Relaxed crystal structures

GaAlB2O5 (P1), no spin, relaxed in r2SCAN:
{"group": "P1", "cell": {"a": 5.965, "b": 6.738, "c": 6.61, "alpha": 40.23, "beta": 41.63, "gamma": 42.12}, "sites": [["Ga", "1a", 0, 0, 0], ["Al", "1a", 0.561, 0.4148, 0.3501], ["B", "1a", -0.2139, 0.7315, 0.7167], ["B", "1a", 0.8224, 0.9836, 0.8398], ["O", "1a", -0.1658, 0.7103, 0.933], ["O", "1a", 0.7263, 0.2839, 0.5867], ["O", "1a", 0.468, 0.0371, 0.648], ["O", "1a", 0.7176, 0.428, -0.0246], ["O", "1a", 0.1028, 0.7382, 0.3901]]}

GaAl(BO3)2 (P2/c), relaxed in r2SCAN:
{"group": "P2/n", "cell": {"a": 7.827, "b": 4.519, "c": 5.339, "beta": 119.18}, "sites": [["Ga", "2a", 0, 0, 0], ["Al", "2b", 0.5, 0.5, 0], ["B", "2f", 0.75, -0.0018, 0.25], ["B", "2e", 0.25, 0.5014, 0.25], ["O", "2f", 0.75, 0.3033, 0.25], ["O", "2e", 0.25, 0.8057, 0.25], ["O", "4g", 0.9036, 0.8418, 0.2573], ["O", "4g", 0.401, 0.3534, 0.2428]]}

GaAl(BO3)2 (Cc), relaxed in r2SCAN:
{"group": "Cc", "cell": {"a": 5.078, "b": 8.709, "c": 9.805, "beta": 87.76}, "sites": [["Ga", "4a", 0.162, 0.3316, 0.124], ["Al", "4a", 0.8494, 0.6719, 0.8744], ["B", "4a", 0.1711, 0.6674, 0.1248], ["B", "4a", 0.8425, 0.3357, 0.8736], ["O", "4a", 0.4334, 0.1969, 0.063], ["O", "4a", 0.5818, 0.7956, 0.9295], ["O", "4a", 0.8008, 0.2931, 0.1813], ["O", "4a", 0.1925, 0.7152, 0.8231], ["O", "4a", 0.275, 0.5277, 0.1307], ["O", "4a", 0.7636, 0.4799, 0.8696]]}
